Relaxed structures from a DFT study of the coincidence interface of W(001) with TiN(001)

They can include metastable forms and reference structures, such as a clean host or a free molecule. Learned potentials proposed many of the starting structures, and made any amorphous part.

A periodic cell (N36Ti36W70), relaxed in r2SCAN with the first 26 atoms held:
142
Lattice="6.3378 6.3378 0 -6.3378 6.3378 0 -0.3245 -0.1591 23.2528" pbc="T T T"
W -0.194 0.832 0.899
W -3.44 4.145 0.902
W -0.171 4.144 0.898
W 2.92 7.167 0.904
W -3.355 7.488 0.944
W -0.25 7.497 0.931
W 3.174 4.066 1.023
W -0.46 10.424 1.037
N -2.118 2.062 21.792
N -2.118 6.2 21.833
Ti -2.116 4.141 21.887
Ti 2.026 4.206 21.892
Ti -4.272 6.193 21.926
Ti 0.036 6.19 21.925
Ti 0.068 10.536 21.918
Ti 0.069 2.067 21.973
N -4.201 4.13 22.015
N -0.036 4.132 21.994
N -6.37 6.316 22.023
N 2.133 6.314 22.025
N -0.04 8.288 22.041
Ti 2.041 8.398 21.959
Ti 4.22 6.175 22.053
N -4.193 8.297 22.055
Ti -2.116 8.388 22.059
N -2.119 10.441 22.281
W -1.799 2.539 2.401
W 1.352 2.549 2.444
W -4.958 5.706 2.429
W -1.798 5.718 2.405
W 1.359 5.706 2.426
W 1.386 8.888 2.442
W 4.534 5.744 2.516
W -1.798 8.86 2.579
W -0.204 0.965 4.062
W -3.368 4.126 4.053
W -0.22 4.126 4.054
W 2.947 4.13 4.087
W -3.385 7.278 4.072
W -0.198 7.281 4.069
W 2.956 7.305 4.066
W -0.195 10.468 4.092
W -1.787 2.541 5.624
W 1.376 2.535 5.641
W -4.952 5.706 5.645
W -1.786 5.7 5.628
W 1.38 5.707 5.641
W 1.389 8.875 5.644
W 4.553 5.713 5.66
W -1.786 8.872 5.674
W -0.194 0.949 7.224
W -3.363 4.118 7.221
W -0.194 4.117 7.234
W 2.976 4.116 7.231
W -3.365 7.284 7.233
W -0.194 7.287 7.227
W 2.974 7.287 7.243
W -0.194 10.456 7.245
W -1.773 2.524 8.809
W 1.401 2.525 8.813
W -4.946 5.693 8.827
W -1.773 5.701 8.808
W 1.401 5.702 8.815
W 4.559 5.701 8.834
W -1.768 8.87 8.839
W 1.402 8.861 8.829
W -0.192 0.939 10.382
W -3.35 4.098 10.38
W -0.177 4.109 10.394
W 2.99 4.122 10.381
W -3.353 7.274 10.392
W -0.167 7.28 10.382
W 2.984 7.277 10.437
W -0.183 10.445 10.416
W -1.746 2.53 12.006
W 1.382 2.554 11.982
W -4.935 5.68 12.008
W -1.721 5.662 11.961
W 1.4 5.676 12.032
W 4.559 5.715 12.045
W -1.768 8.849 12.011
W 1.438 8.841 12.045
W -0.151 1.147 13.455
W -3.097 4.134 13.453
W 2.858 4.055 13.454
W -0.226 7.116 13.462
W -3.381 7.191 13.491
W -0.162 10.435 13.47
Ti -0.036 4.138 14.697
N -0.06 2.017 15.435
N -2.169 4.124 15.415
N -0.029 6.278 15.444
N 2.088 4.157 15.468
Ti -2.179 2.011 15.56
Ti -2.088 6.189 15.607
N -4.194 6.326 15.579
Ti 2.1 6.279 15.578
Ti -4.329 8.44 15.624
N -0.036 10.481 15.624
Ti -4.332 4.11 15.724
Ti -6.361 6.186 15.714
N 4.183 6.265 15.701
N 2.091 8.348 15.692
N -2.141 8.372 15.699
Ti 0.013 8.439 15.724
Ti -2.082 10.511 15.708
Ti -2.097 4.136 17.649
N -2.123 2.04 17.66
Ti -0.029 2.063 17.651
N -4.231 4.145 17.748
N -0.019 4.139 17.703
Ti 2.058 4.146 17.708
N -2.124 6.241 17.697
Ti -0.02 6.214 17.668
N 2.083 6.246 17.69
Ti -4.21 6.286 17.693
Ti 4.187 6.28 17.73
Ti -2.164 8.336 17.694
Ti 2.115 8.347 17.742
N -4.256 8.377 17.735
N -6.359 6.275 17.76
N -0.027 8.352 17.775
N -2.147 10.479 17.778
Ti -0.034 10.483 17.765
N -0.001 2.033 19.829
Ti -4.22 4.128 19.82
N -2.117 4.137 19.796
Ti -0.025 4.12 19.835
N 2.097 4.139 19.831
N -0.011 6.244 19.815
N -4.239 6.256 19.831
Ti -2.117 1.994 19.872
N 4.213 6.233 19.887
Ti -6.377 6.289 19.861
Ti -2.12 6.294 19.857
Ti 2.122 6.275 19.857
Ti -0.052 8.349 19.885
Ti -4.209 8.36 19.886
N -2.126 8.381 19.894
N 2.088 8.364 19.862
Ti -2.133 10.463 19.91
N -0.021 10.477 19.872

A periodic cell (N36Ti36W70), relaxed in r2SCAN with the first 26 atoms held:
142
Lattice="6.3378 6.3378 0 -6.3378 6.3378 0 -0.3245 -0.1591 23.2528" pbc="T T T"
W -0.194 0.832 0.899
W -3.44 4.145 0.902
W -0.171 4.144 0.898
W 2.92 7.167 0.904
W -3.355 7.488 0.944
W -0.25 7.497 0.931
W 3.174 4.066 1.023
W -0.46 10.424 1.037
N -2.118 2.062 21.792
N -2.118 6.2 21.833
Ti -2.116 4.141 21.887
Ti 2.026 4.206 21.892
Ti -4.272 6.193 21.926
Ti 0.036 6.19 21.925
Ti 0.068 10.536 21.918
Ti 0.069 2.067 21.973
N -4.201 4.13 22.015
N -0.036 4.132 21.994
N -6.37 6.316 22.023
N 2.133 6.314 22.025
N -0.04 8.288 22.041
Ti 2.041 8.398 21.959
Ti 4.22 6.175 22.053
N -4.193 8.297 22.055
Ti -2.116 8.388 22.059
N -2.119 10.441 22.281
W -1.793 2.533 2.403
W 1.357 2.546 2.445
W -4.952 5.704 2.431
W -1.791 5.714 2.405
W 1.366 5.699 2.429
W 1.391 8.883 2.445
W 4.541 5.739 2.523
W -1.793 8.856 2.581
W -0.192 0.957 4.069
W -3.356 4.117 4.06
W -0.207 4.118 4.061
W 2.958 4.122 4.093
W -3.374 7.27 4.078
W -0.186 7.274 4.076
W 2.968 7.296 4.075
W -0.184 10.461 4.096
W -1.771 2.53 5.629
W 1.392 2.524 5.645
W -1.771 5.69 5.63
W 1.395 5.697 5.648
W -4.937 5.694 5.65
W 4.566 5.704 5.671
W -1.769 8.862 5.679
W 1.406 8.864 5.653
W -0.175 0.932 7.238
W -3.341 4.1 7.235
W -0.173 4.102 7.24
W 2.998 4.104 7.243
W -3.343 7.267 7.242
W -0.169 7.272 7.239
W -0.171 10.44 7.249
W 2.997 7.273 7.26
W -1.759 2.502 8.82
W 1.425 2.507 8.803
W -4.92 5.669 8.839
W -1.746 5.679 8.797
W 1.432 5.697 8.83
W -1.74 8.852 8.848
W 1.419 8.852 8.845
W 4.583 5.684 8.858
W -0.155 0.91 10.397
W -3.334 4.039 10.423
W -0.126 4.075 10.381
W 3.025 4.101 10.397
W -3.329 7.255 10.389
W -0.102 7.278 10.416
W -0.154 10.423 10.426
W 3.004 7.268 10.508
W -1.697 5.665 11.848
W 1.44 2.502 11.924
W -1.713 2.508 12.014
W -4.901 5.589 12.021
W -1.694 8.815 12.016
W 1.432 5.681 12.055
W 4.567 5.711 12.059
W 1.774 8.615 13.305
W -0.066 1.141 13.464
W 2.89 3.984 13.465
W -0.283 6.947 13.547
W -3.374 7.157 13.494
W -0.168 10.411 13.499
W -2.826 4.23 13.552
N -0.051 1.981 15.449
Ti 2.104 6.243 15.442
N 2.043 8.388 15.425
Ti -2.155 1.985 15.476
N -2.185 4.148 15.521
Ti -0.023 4.133 15.485
N 2.122 4.143 15.48
N -0.053 6.305 15.531
N -4.216 6.326 15.598
Ti -4.305 8.419 15.635
N -0.073 10.507 15.634
Ti -4.347 4.209 15.684
Ti -6.411 6.207 15.739
Ti -2.125 6.243 15.68
N 4.165 6.268 15.714
N -2.145 8.389 15.73
Ti -0.085 8.451 15.728
Ti -2.115 10.534 15.742
N -2.141 2.047 17.628
Ti -0.048 2.032 17.638
Ti -2.148 4.132 17.635
N -0.029 4.143 17.596
Ti 2.104 8.349 17.621
N -4.254 4.144 17.726
Ti 2.083 4.168 17.691
Ti -4.231 6.292 17.727
N -2.137 6.251 17.737
Ti -0.012 6.257 17.66
N 2.07 6.26 17.664
Ti 4.156 6.297 17.742
N -4.269 8.386 17.746
Ti -2.178 8.351 17.741
N -6.378 6.274 17.772
N -0.027 8.374 17.768
N -2.151 10.495 17.798
Ti -0.039 10.49 17.774
N -0.01 2.036 19.825
Ti -4.227 4.119 19.818
N -2.127 4.134 19.791
Ti -0.028 4.123 19.786
N 2.092 4.146 19.828
N -4.245 6.258 19.842
N -0.01 6.251 19.81
N 2.087 8.362 19.818
Ti -2.132 2 19.879
N 4.201 6.244 19.886
Ti -6.387 6.296 19.871
Ti -2.122 6.298 19.864
Ti 2.116 6.284 19.882
Ti -4.218 8.369 19.899
N -2.129 8.385 19.905
Ti -0.044 8.353 19.883
Ti -2.139 10.471 19.927
N -0.024 10.48 19.87

A periodic cell (N36Ti36W72), relaxed in r2SCAN with the first 26 atoms held:
144
Lattice="6.3378 6.3378 0 -6.3378 6.3378 0 -0.3245 -0.1591 23.2528" pbc="T T T"
W -0.194 0.832 0.899
W -3.44 4.145 0.902
W -0.171 4.144 0.898
W 2.92 7.167 0.904
W -3.355 7.488 0.944
W -0.25 7.497 0.931
W 3.174 4.066 1.023
W -0.46 10.424 1.037
N -2.118 2.062 21.792
N -2.118 6.2 21.833
Ti -2.116 4.141 21.887
Ti 2.026 4.206 21.892
Ti -4.272 6.193 21.926
Ti 0.036 6.19 21.925
Ti 0.068 10.536 21.918
Ti 0.069 2.067 21.973
N -4.201 4.13 22.015
N -0.036 4.132 21.994
N -6.37 6.316 22.023
N 2.133 6.314 22.025
N -0.04 8.288 22.041
Ti 2.041 8.398 21.959
Ti 4.22 6.175 22.053
N -4.193 8.297 22.055
Ti -2.116 8.388 22.059
N -2.119 10.441 22.281
W -1.798 2.548 2.374
W 1.352 2.557 2.421
W -4.953 5.715 2.398
W -1.795 5.726 2.381
W 1.359 5.712 2.4
W 1.389 8.896 2.417
W 4.537 5.755 2.492
W -1.799 8.863 2.55
W -0.202 0.983 4.025
W -3.361 4.14 4.015
W -0.216 4.14 4.018
W 2.948 4.145 4.049
W -3.383 7.291 4.041
W -0.193 7.292 4.031
W 2.96 7.32 4.025
W -0.19 10.484 4.048
W -1.779 2.563 5.568
W 1.382 2.555 5.592
W -4.946 5.727 5.572
W -1.781 5.721 5.579
W 1.384 5.725 5.584
W 4.556 5.735 5.604
W -1.781 8.891 5.602
W 1.396 8.894 5.587
W -0.187 0.982 7.163
W -3.349 4.145 7.159
W -0.186 4.144 7.178
W 2.977 4.144 7.17
W -3.357 7.312 7.181
W -0.186 7.307 7.164
W 2.981 7.315 7.161
W -0.186 10.483 7.16
W -1.759 2.563 8.73
W -4.92 5.744 8.698
W -1.761 5.731 8.749
W 1.404 5.726 8.733
W 4.567 5.738 8.737
W -1.776 8.887 8.707
W 1.412 8.894 8.726
W 1.407 2.561 8.758
W -0.172 10.493 10.227
W -0.201 1.004 10.303
W -3.312 4.119 10.292
W 2.974 4.18 10.304
W -0.139 7.29 10.295
W 2.997 7.32 10.309
W -0.165 4.143 10.362
W -3.343 7.318 10.36
W -5.025 5.631 11.687
W -1.64 9.012 11.676
W -1.71 2.584 11.895
W 1.402 5.696 11.899
W 4.571 5.755 11.931
W 1.424 8.904 11.896
W 1.458 2.544 12.031
W -1.763 5.766 11.988
W -3.105 4.095 13.422
W -0.07 7.101 13.447
W 2.943 7.412 13.428
W -0.162 10.487 13.444
W -0.213 1.147 13.463
W 2.854 4.236 13.478
W -4.18 6.411 13.889
W -2.348 8.247 13.92
Ti -0.242 4.171 13.987
N -2.17 4.106 15.408
N -0.092 1.967 15.486
N 2.145 4.171 15.538
N -0.032 6.276 15.464
Ti -2.11 2.073 15.618
Ti -2.05 6.119 15.649
Ti 2.001 6.182 15.638
N 2.126 8.29 15.608
Ti 1.905 2.176 15.662
N -0.037 10.464 15.652
Ti -4.343 4.081 15.76
Ti -6.413 6.148 15.792
N -4.284 6.239 15.824
N 4.202 6.22 15.754
N -2.151 8.375 15.844
Ti 0.028 8.434 15.754
Ti -2.063 10.524 15.789
N -2.134 2.028 17.717
Ti -0.035 2.069 17.685
Ti -2.082 4.122 17.68
Ti 2.041 4.134 17.728
N -2.122 6.223 17.735
Ti -0.029 6.194 17.68
Ti 2.124 8.324 17.737
N -4.231 4.12 17.781
N -0.024 4.133 17.78
N 2.078 6.239 17.756
N -6.375 6.26 17.82
Ti -4.231 6.261 17.774
Ti 4.166 6.286 17.757
Ti -2.151 8.344 17.776
N -0.019 8.336 17.8
N -4.27 8.376 17.775
N -2.148 10.477 17.833
Ti -0.028 10.456 17.822
N -0.003 2.028 19.849
Ti -4.222 4.111 19.846
N -2.121 4.133 19.811
N -0.01 6.241 19.831
Ti -2.118 1.99 19.885
Ti -0.028 4.121 19.86
N 2.096 4.136 19.851
N -4.242 6.25 19.871
N 4.21 6.227 19.908
Ti -6.387 6.282 19.894
Ti -2.12 6.289 19.875
Ti 2.119 6.27 19.889
Ti -0.042 8.342 19.903
Ti -4.217 8.364 19.913
N -2.129 8.374 19.917
N 2.087 8.355 19.863
Ti -2.132 10.462 19.944
N -0.019 10.467 19.896

A periodic cell (N36Ti36W72), relaxed in r2SCAN with the first 26 atoms held:
144
Lattice="6.3378 6.3378 0 -6.3378 6.3378 0 -0.3245 -0.1591 23.2528" pbc="T T T"
W -0.194 0.832 0.899
W -3.44 4.145 0.902
W -0.171 4.144 0.898
W 2.92 7.167 0.904
W -3.355 7.488 0.944
W -0.25 7.497 0.931
W 3.174 4.066 1.023
W -0.46 10.424 1.037
N -2.118 2.062 21.792
N -2.118 6.2 21.833
Ti -2.116 4.141 21.887
Ti 2.026 4.206 21.892
Ti -4.272 6.193 21.926
Ti 0.036 6.19 21.925
Ti 0.068 10.536 21.918
Ti 0.069 2.067 21.973
N -4.201 4.13 22.015
N -0.036 4.132 21.994
N -6.37 6.316 22.023
N 2.133 6.314 22.025
N -0.04 8.288 22.041
Ti 2.041 8.398 21.959
Ti 4.22 6.175 22.053
N -4.193 8.297 22.055
Ti -2.116 8.388 22.059
N -2.119 10.441 22.281
W -1.827 2.545 2.379
W 1.325 2.555 2.422
W -4.986 5.711 2.413
W -1.826 5.725 2.383
W 1.33 5.715 2.407
W 1.359 8.897 2.427
W 4.507 5.752 2.498
W -1.826 8.865 2.561
W -0.258 0.98 4.038
W -3.42 4.139 4.029
W -0.273 4.139 4.025
W -3.44 7.292 4.044
W -0.251 7.291 4.046
W 2.903 7.316 4.037
W 2.892 4.143 4.061
W -0.249 10.482 4.067
W -1.863 2.559 5.582
W 1.298 2.555 5.605
W -5.029 5.725 5.606
W -1.863 5.718 5.586
W 1.303 5.724 5.604
W 4.473 5.733 5.623
W -1.865 8.889 5.638
W 1.312 8.892 5.606
W -0.298 0.973 7.186
W -3.466 4.141 7.176
W -0.298 4.141 7.175
W 2.871 4.141 7.197
W -3.469 7.311 7.188
W -0.296 7.309 7.187
W 2.87 7.308 7.185
W -0.298 10.479 7.197
W -1.9 2.551 8.744
W -1.9 5.733 8.742
W 1.272 2.559 8.769
W -5.075 5.728 8.767
W 1.273 5.727 8.768
W 4.437 5.721 8.788
W -1.902 8.902 8.791
W 1.263 8.895 8.767
W -0.326 0.963 10.334
W -3.515 4.143 10.305
W -0.32 4.143 10.306
W 2.847 4.144 10.349
W -3.51 7.328 10.332
W -0.326 7.327 10.332
W 2.829 7.299 10.332
W -0.343 10.481 10.344
W -1.941 5.762 11.84
W -1.938 2.529 11.85
W 1.242 2.567 11.959
W -5.119 5.722 11.954
W 1.245 5.726 11.957
W 4.401 5.735 11.992
W -1.938 8.894 11.992
W 1.22 8.907 11.954
W -3.304 4.151 13.333
W -0.592 4.162 13.314
W -0.373 1.14 13.461
W 2.741 4.146 13.477
W -0.383 7.149 13.452
W -3.542 7.158 13.462
W 2.79 7.465 13.466
W -0.324 10.483 13.47
N -2.052 4.133 15.315
N 0.023 1.942 15.568
Ti -2.052 2.08 15.557
N 2.198 4.126 15.602
Ti -2.052 6.183 15.559
N -4.136 6.311 15.588
N 0.019 6.313 15.563
N 2.2 8.284 15.585
N 0.026 10.466 15.616
Ti -4.247 4.121 15.698
Ti 0.128 4.112 15.729
Ti -6.233 6.182 15.68
Ti 2.09 6.189 15.652
Ti -4.24 8.402 15.658
Ti 0.104 8.413 15.679
Ti -2.053 10.464 15.724
N 4.279 6.197 15.796
N -2.06 8.397 15.797
N -2.077 2.035 17.704
Ti 0.009 1.995 17.702
N -4.19 4.13 17.737
Ti -2.081 4.131 17.667
N 0.031 4.13 17.744
N -2.077 6.223 17.707
Ti -4.154 6.259 17.717
Ti 0.004 6.26 17.707
Ti 4.248 6.286 17.714
Ti -2.088 8.313 17.723
Ti 2.181 8.336 17.708
Ti 2.168 4.131 17.788
N -6.3 6.245 17.774
N 2.139 6.245 17.765
N -4.197 8.353 17.773
N 0.036 8.354 17.777
N -2.079 10.468 17.809
Ti 0.02 10.468 17.79
N 0.024 2.018 19.848
Ti -4.197 4.118 19.828
N -2.101 4.132 19.804
Ti -0.006 4.117 19.82
N -4.212 6.247 19.839
N 0.013 6.249 19.834
N 2.117 8.358 19.846
Ti -2.096 1.983 19.893
N 2.129 4.132 19.867
N 4.238 6.226 19.903
Ti -6.354 6.272 19.898
Ti -2.099 6.296 19.883
Ti 2.153 6.273 19.894
Ti -4.178 8.354 19.915
N -2.1 8.375 19.913
Ti -0.024 8.352 19.911
N 0.012 10.47 19.878
Ti -2.098 10.458 19.951

A slab (N36Ti36W71), relaxed in r2SCAN with the first 26 atoms held:
143
Lattice="6.3378 6.3378 0 -6.3378 6.3378 0 0 0 34.3021" pbc="T T F"
N 4.22 8.399 12.843
Ti -2.116 4.141 12.938
Ti 2.026 4.206 12.943
N -2.118 6.2 12.884
Ti 0.069 2.067 13.024
N -0.036 4.132 13.045
Ti -4.272 6.193 12.977
Ti 0.036 6.19 12.976
Ti 2.041 8.398 13.01
Ti 0.068 10.536 12.969
Ti 4.22 6.175 13.104
N 2.133 6.314 13.076
N 6.305 6.316 13.074
N -4.193 8.297 13.106
N -0.04 8.288 13.092
Ti -2.116 8.388 13.11
N 2.137 10.467 13.066
N -2.119 10.441 13.332
W -0.519 0.673 15.203
W -3.765 3.986 15.205
W -0.496 3.985 15.201
W 2.596 7.008 15.207
W -3.679 7.329 15.248
W -0.574 7.338 15.234
W 2.849 3.907 15.326
W -0.784 10.265 15.341
N -0.007 2.018 6.608
N -2.118 4.13 6.603
N 2.115 4.128 6.636
N -4.228 6.249 6.614
N -0.008 6.249 6.612
N 4.22 6.245 6.609
N -2.118 8.356 6.616
N 2.109 8.356 6.61
N -0.013 10.466 6.636
Ti -0.005 4.13 6.775
Ti -2.118 6.246 6.76
Ti 2.112 6.244 6.785
Ti -4.227 8.356 6.787
Ti -0.009 8.357 6.788
Ti 4.219 8.357 6.751
Ti -2.118 10.469 6.799
Ti 2.108 10.469 6.777
Ti -0.009 12.582 6.787
N 4.22 8.355 8.744
Ti 0.003 2.02 8.773
Ti -2.119 4.135 8.764
N -0.006 4.129 8.761
Ti 2.104 4.137 8.82
Ti -4.24 6.238 8.785
N -2.118 6.247 8.75
Ti 0.004 6.238 8.782
N 2.113 6.248 8.786
Ti 4.22 6.24 8.768
N -4.226 8.358 8.79
Ti -2.118 8.36 8.775
N -0.009 8.358 8.79
Ti 2.1 8.359 8.775
N -2.117 10.469 8.805
Ti -0.001 10.475 8.821
N 2.108 10.468 8.765
N -0.011 12.586 8.789
Ti -0.018 4.121 10.85
N 0.006 2.023 10.909
N -2.119 4.132 10.872
N 2.114 4.132 10.912
N -4.233 6.247 10.898
N -0.003 6.246 10.895
N 4.22 6.231 10.94
Ti -2.118 6.289 10.905
Ti 2.135 6.276 10.899
Ti -4.197 8.349 10.924
Ti -0.041 8.348 10.921
Ti 4.223 8.325 10.921
N 2.097 8.361 10.908
Ti -2.115 10.46 10.945
N -0.012 10.47 10.923
Ti 2.116 10.46 10.859
Ti -0.034 12.614 10.903
N -2.119 8.373 10.952
W -2.132 2.385 16.695
W 1.018 2.396 16.74
W -5.288 5.553 16.726
W -2.129 5.565 16.702
W 1.024 5.553 16.722
W 1.055 8.735 16.741
W 4.202 5.59 16.815
W -2.132 8.706 16.88
W -3.708 3.976 18.35
W -0.559 3.977 18.349
W -0.545 0.816 18.36
W 2.605 3.981 18.38
W -3.726 7.129 18.37
W -0.538 7.13 18.364
W 2.615 7.154 18.363
W -0.535 10.319 18.385
W -2.135 2.395 19.913
W 1.028 2.39 19.933
W -5.3 5.56 19.933
W -2.134 5.554 19.921
W 1.034 5.562 19.935
W 4.205 5.568 19.95
W 1.042 8.73 19.935
W -2.133 8.728 19.967
W -0.552 0.808 21.518
W -3.718 3.973 21.516
W -0.55 3.976 21.522
W 2.618 3.975 21.519
W -3.719 7.144 21.523
W -0.549 7.143 21.514
W 2.619 7.146 21.529
W -0.548 10.315 21.524
W -2.134 2.392 23.09
W 1.028 2.395 23.102
W -5.302 5.562 23.102
W -2.13 5.554 23.1
W 1.028 5.555 23.109
W 4.199 5.561 23.109
W -2.137 8.727 23.114
W 1.035 8.725 23.104
W -0.556 0.818 24.676
W -3.709 3.97 24.674
W -0.545 3.981 24.714
W 2.597 3.963 24.656
W -0.562 7.122 24.656
W 2.616 7.143 24.698
W -3.701 7.162 24.676
W -0.55 10.314 24.672
W -2.117 2.41 26.25
W -5.273 5.591 26.249
W 1.047 2.395 26.298
W 4.168 5.52 26.27
W -2.132 5.574 26.3
W 1.027 5.553 26.319
W -2.132 8.729 26.314
W 0.993 8.694 26.27
W 2.605 3.943 27.671
W 5.627 6.952 27.731
W -0.579 7.127 27.672
W -3.694 7.176 27.684
W 2.809 7.338 27.747
W 2.427 10.151 27.729
W -0.347 10.522 27.741

A slab (N36Ti36W71), relaxed in r2SCAN with the first 26 atoms held:
143
Lattice="6.3378 6.3378 0 -6.3378 6.3378 0 0 0 34.8139" pbc="T T F"
N 4.22 8.399 14.835
Ti -2.116 4.141 14.929
Ti 2.026 4.206 14.935
N -2.118 6.2 14.875
Ti 0.069 2.067 15.015
N -0.036 4.132 15.037
Ti -4.272 6.193 14.969
Ti 0.036 6.19 14.968
Ti 2.041 8.398 15.002
Ti 0.068 10.536 14.961
Ti 4.22 6.175 15.096
N 2.133 6.314 15.067
N 6.305 6.316 15.065
N -4.193 8.297 15.098
N -0.04 8.288 15.084
Ti -2.116 8.388 15.102
N 2.137 10.467 15.058
N -2.119 10.441 15.324
W -0.519 0.673 17.195
W -3.765 3.986 17.197
W -0.496 3.985 17.193
W 2.596 7.008 17.199
W -3.679 7.329 17.24
W -0.574 7.338 17.226
W 2.849 3.907 17.318
W -0.784 10.265 17.333
W 0.575 10.473 6.61
W 0.342 2.201 6.688
W -2.585 4.137 6.668
W 1.892 4.137 6.725
W 0.332 6.062 6.689
W -4.319 6.169 6.747
W 2.016 8.436 6.745
N 0.011 2.021 8.633
N -2.138 4.132 8.631
Ti -0.051 4.134 8.646
N 0.009 6.245 8.638
N -0.02 10.469 8.576
N 2.131 4.132 8.706
Ti 2.195 6.228 8.711
N 4.231 6.241 8.657
N -4.242 6.263 8.721
Ti -2.11 6.312 8.672
N 2.096 8.341 8.714
Ti 4.229 8.289 8.668
Ti -4.143 8.374 8.706
N -2.106 8.361 8.665
Ti -0.082 8.368 8.681
Ti -2.098 10.471 8.743
Ti 2.11 10.472 8.7
Ti -0.083 12.57 8.687
Ti -0.008 2.016 10.711
Ti -2.119 4.133 10.724
N -2.116 6.242 10.746
Ti -0.009 6.247 10.721
N 4.222 8.359 10.742
N -0.002 4.132 10.76
Ti 2.117 4.134 10.789
N 2.106 6.237 10.797
Ti 4.225 6.242 10.808
Ti -4.219 6.262 10.76
Ti 2.119 8.34 10.751
N -4.233 8.368 10.8
Ti -2.114 8.361 10.817
N 0.001 8.362 10.777
N -2.113 10.47 10.791
Ti -0.011 10.472 10.775
N 2.099 10.47 10.798
N 0.001 12.581 10.778
N -2.119 4.134 12.846
N 0.012 2.023 12.883
Ti -0.022 4.118 12.884
N 2.113 4.131 12.896
N -4.233 6.248 12.881
N 0 6.245 12.87
N 4.22 6.229 12.938
Ti -2.109 6.299 12.907
Ti 2.133 6.277 12.92
Ti -0.042 8.349 12.935
Ti 4.232 8.32 12.921
Ti -4.2 8.352 12.943
N -2.119 8.374 12.949
N 2.094 8.359 12.89
Ti -2.111 10.458 12.915
N -0.006 10.469 12.898
Ti 2.115 10.456 12.898
Ti -0.036 12.615 12.921
W -2.132 2.383 18.691
W 1.021 2.394 18.733
W -5.291 5.552 18.722
W -2.129 5.565 18.694
W 1.027 5.552 18.718
W 1.052 8.734 18.734
W 4.203 5.588 18.807
W -2.131 8.705 18.869
W -3.705 3.975 20.342
W -0.558 3.974 20.341
W -0.543 0.816 20.353
W 2.607 3.98 20.377
W -3.725 7.127 20.361
W -0.538 7.127 20.36
W 2.617 7.154 20.352
W -0.534 10.318 20.38
W -2.131 2.393 21.905
W 1.03 2.39 21.921
W -5.297 5.558 21.922
W -2.132 5.553 21.909
W 1.035 5.557 21.92
W 4.205 5.568 21.937
W 1.043 8.728 21.921
W -2.13 8.723 21.951
W -0.547 0.807 23.514
W -3.715 3.974 23.511
W -0.547 3.973 23.51
W 2.621 3.974 23.521
W -3.717 7.14 23.517
W -0.546 7.141 23.515
W 2.622 7.144 23.513
W -0.546 10.312 23.522
W -2.121 2.378 25.084
W 1.028 2.399 25.088
W -5.29 5.547 25.089
W 1.048 5.547 25.087
W -2.141 5.569 25.085
W 4.196 5.568 25.094
W -2.12 8.716 25.099
W 1.027 8.737 25.088
W -0.521 0.779 26.687
W -3.688 3.946 26.684
W 2.647 3.947 26.687
W -0.575 3.999 26.684
W -0.52 7.114 26.686
W -3.742 7.167 26.688
W 2.596 7.17 26.685
W -0.572 10.337 26.688
W -1.941 2.197 28.165
W 0.845 2.585 28.166
W -5.107 5.361 28.166
W 1.227 5.367 28.166
W -2.322 5.748 28.166
W 4.011 5.753 28.167
W -1.935 8.53 28.168
W 0.847 8.917 28.167
